Relaxed crystal structures

Ce2Al7 (Imma), relaxed in r2SCAN:
{"group": "Imma", "cell": {"a": 4.391, "b": 6.375, "c": 26.049}, "sites": [["Ce", "4e", 0, 0.25, 0.0592], ["Ce", "4e", 0, 0.25, 0.8214], ["Al", "4e", 0, 0.25, 0.9406], ["Al", "4e", 0, 0.25, 0.1789], ["Al", "4b", 0, 0, 0.5], ["Al", "8h", 0, -0.0166, 0.3864], ["Al", "8h", 0, 0.0412, 0.279]]}
